Relaxed structures: Fm-3m LiF(100) on P-3m1 Pr2O3(0001)

5 cells of LiF(100) on 3 of Pr2O3(0001), with [001] along [11-20]; the film is strained by +1.7% and −2.1% in the plane and +0.4% along its normal. The learned potential PET-MAD placed the film on the substrate, for up to three pairs of terminations. DFT then relaxed up to 6 Å on each side of the interface, with the rest of the substrate held and the rest of the film rigid, and the same atoms of each slab alone.

The interface (45 F, 45 Li, 27 O and 18 Pr atoms), relaxed in r2SCAN+rVV10:
135
Lattice="3.8818 0 0 -1.9409 10.0852 0 0 0 50.4" pbc="T T F"
O -0.001 2.239 7.692
O 1.94 5.6 7.692
O -0.001 8.962 7.692
Pr 1.939 1.116 8.349
Pr -0.002 4.478 8.349
Pr 1.939 7.84 8.349
O 0.003 0.006 9.902
O 1.944 3.368 9.902
O 0.003 6.73 9.902
Pr -0.002 2.24 11.416
Pr 1.939 5.601 11.416
Pr -0.002 8.963 11.416
O 1.943 1.121 12.1
O 0.002 4.483 12.1
O 1.943 7.845 12.1
O 0 2.241 13.891
O 1.941 5.603 13.891
O 0 8.965 13.891
Pr 1.941 1.121 14.54
Pr 0 4.482 14.54
Pr 1.941 7.844 14.54
O 0 0 16.027
O 1.941 3.362 16.027
O 0 6.723 16.027
Pr 0 2.241 17.514
Pr 1.941 5.603 17.514
Pr 0 8.965 17.514
O 1.941 1.121 18.163
O 0 4.482 18.163
O 1.941 7.844 18.163
O -0.001 2.237 19.941
O 1.94 5.602 19.93
O 0 8.973 19.904
Pr 1.939 1.109 20.592
Pr 0 4.479 20.575
Pr 1.941 7.857 20.567
O 1.937 3.388 22.074
O -0.001 6.781 22.067
O 1.943 10.021 22.051
Pr 0 2.273 23.601
Pr 1.938 5.606 23.564
Pr -0.003 8.929 23.564
O 1.941 1.121 24.131
O -0.003 4.533 24.186
O 1.939 7.821 24.269
Li -0.004 4.915 26.181
F 1.937 5.119 26.236
F -0.005 2.854 26.34
Li 1.936 7.421 26.271
F -0.005 7.333 26.504
Li 1.936 2.902 26.647
F 1.935 9.263 26.765
Li -0.006 1.017 26.874
F 1.935 1.036 26.906
Li -0.005 9.229 26.915
F -0.005 5.086 28.443
Li 1.936 5.171 28.44
Li -0.005 7.075 28.477
F 1.935 3.156 28.565
F 1.935 7.111 28.6
Li -0.005 3.142 28.685
Li 1.935 9.089 28.731
F -0.006 1.135 28.77
Li 1.935 1.091 28.778
F -0.006 9.129 28.761
F -0.006 3.144 30.638
Li -0.006 5.145 30.625
F 1.935 5.117 30.607
F -0.006 7.102 30.64
Li 1.935 7.101 30.615
Li -0.006 1.09 30.698
F 1.935 1.118 30.695
Li 1.935 3.15 30.657
Li -0.006 9.102 30.687
F 1.935 9.139 30.684
F -0.006 1.089 32.656
Li 1.935 1.089 32.656
Li -0.006 3.106 32.656
F 1.935 3.106 32.656
F -0.006 5.123 32.656
Li 1.935 5.123 32.656
Li -0.006 7.14 32.656
F 1.935 7.14 32.656
F -0.006 9.157 32.656
Li 1.935 9.157 32.656
Li -0.006 1.089 34.647
F 1.935 1.089 34.647
F -0.006 3.106 34.647
Li 1.935 3.106 34.647
Li -0.006 5.123 34.647
F 1.935 5.123 34.647
F -0.006 7.14 34.647
Li 1.935 7.14 34.647
Li -0.006 9.157 34.647
F 1.935 9.157 34.647
F -0.006 1.089 36.639
Li 1.935 1.089 36.639
Li -0.006 3.106 36.639
F 1.935 3.106 36.639
F -0.006 5.123 36.639
Li 1.935 5.123 36.639
Li -0.006 7.14 36.639
F 1.935 7.14 36.639
F -0.006 9.157 36.639
Li 1.935 9.157 36.639
Li -0.006 1.089 38.631
F 1.935 1.089 38.631
F -0.006 3.106 38.631
Li 1.935 3.106 38.631
Li -0.006 5.123 38.631
F 1.935 5.123 38.631
F -0.006 7.14 38.631
Li 1.935 7.14 38.631
Li -0.006 9.157 38.631
F 1.935 9.157 38.631
F -0.004 1.088 40.625
Li 1.938 1.091 40.635
Li -0.003 3.108 40.635
F 1.937 3.105 40.625
F -0.004 5.122 40.625
Li 1.938 5.125 40.635
Li -0.003 7.142 40.635
F 1.937 7.139 40.625
F -0.004 9.156 40.625
Li 1.938 9.159 40.635
Li -0.003 1.087 42.574
Li 1.938 3.104 42.574
Li -0.003 5.121 42.574
Li 1.938 7.138 42.574
Li -0.003 9.155 42.574
F 1.938 1.089 42.656
F -0.003 3.106 42.656
F 1.938 5.123 42.656
F -0.003 7.14 42.656
F 1.938 9.157 42.656

The strained slab of Fm-3m LiF(100) alone (45 F and 45 Li atoms), relaxed in r2SCAN+rVV10:
90
Lattice="3.8818 0 0 -1.9409 10.0852 0 0 0 30.24" pbc="T T F"
F 1.93 1.099 7.127
F -0.011 3.116 7.127
F 1.93 5.133 7.126
F -0.011 7.149 7.126
F 1.93 9.168 7.126
Li -0.011 1.093 7.187
Li 1.93 3.111 7.186
Li -0.011 5.13 7.185
Li 1.93 7.145 7.185
Li -0.011 9.167 7.186
F -0.012 1.099 9.144
Li 1.929 1.099 9.134
Li -0.012 3.115 9.132
F 1.929 3.116 9.144
F -0.012 5.133 9.143
Li 1.929 5.132 9.131
Li -0.012 7.148 9.13
F 1.929 7.15 9.143
F -0.012 9.167 9.143
Li 1.929 9.166 9.133
Li -0.013 1.098 11.136
F 1.929 1.099 11.136
F -0.012 3.116 11.136
Li 1.928 3.116 11.136
Li -0.013 5.133 11.136
F 1.929 5.134 11.136
Li 1.928 7.149 11.136
F -0.012 7.151 11.136
Li -0.013 9.166 11.136
F 1.929 9.168 11.136
F -0.013 1.1 13.131
Li 1.928 1.1 13.131
Li -0.013 3.117 13.131
F 1.928 3.117 13.131
F -0.013 5.134 13.131
Li 1.928 5.134 13.131
Li -0.013 7.151 13.131
F 1.928 7.151 13.131
F -0.013 9.168 13.131
Li 1.928 9.168 13.131
Li -0.013 1.1 15.122
F 1.928 1.1 15.122
F -0.013 3.117 15.122
Li 1.928 3.117 15.122
Li -0.013 5.134 15.122
F 1.928 5.134 15.122
F -0.013 7.151 15.122
Li 1.928 7.151 15.122
Li -0.013 9.168 15.122
F 1.928 9.168 15.122
F -0.013 1.1 17.114
Li 1.928 1.1 17.114
Li -0.013 3.117 17.114
F 1.928 3.117 17.114
F -0.013 5.134 17.114
Li 1.928 5.134 17.114
Li -0.013 7.151 17.114
F 1.928 7.151 17.114
F -0.013 9.168 17.114
Li 1.928 9.168 17.114
Li -0.013 1.1 19.105
F 1.928 1.1 19.105
F -0.013 3.117 19.105
Li 1.928 3.117 19.105
Li -0.013 5.134 19.105
F 1.928 5.134 19.105
F -0.013 7.151 19.105
Li 1.928 7.151 19.105
Li -0.013 9.168 19.105
F 1.928 9.168 19.105
F -0.011 1.099 21.1
Li 1.931 1.102 21.11
Li -0.01 3.119 21.11
F 1.929 3.117 21.1
F -0.011 5.134 21.1
Li 1.931 5.136 21.11
Li -0.01 7.153 21.11
F 1.929 7.151 21.1
F -0.011 9.168 21.1
Li 1.931 9.17 21.11
Li -0.01 1.099 23.049
Li 1.931 3.116 23.049
Li -0.01 5.133 23.049
Li 1.931 7.15 23.049
Li -0.01 9.167 23.049
F 1.931 1.1 23.131
F -0.01 3.117 23.131
F 1.931 5.134 23.131
F -0.01 7.151 23.131
F 1.931 9.168 23.131
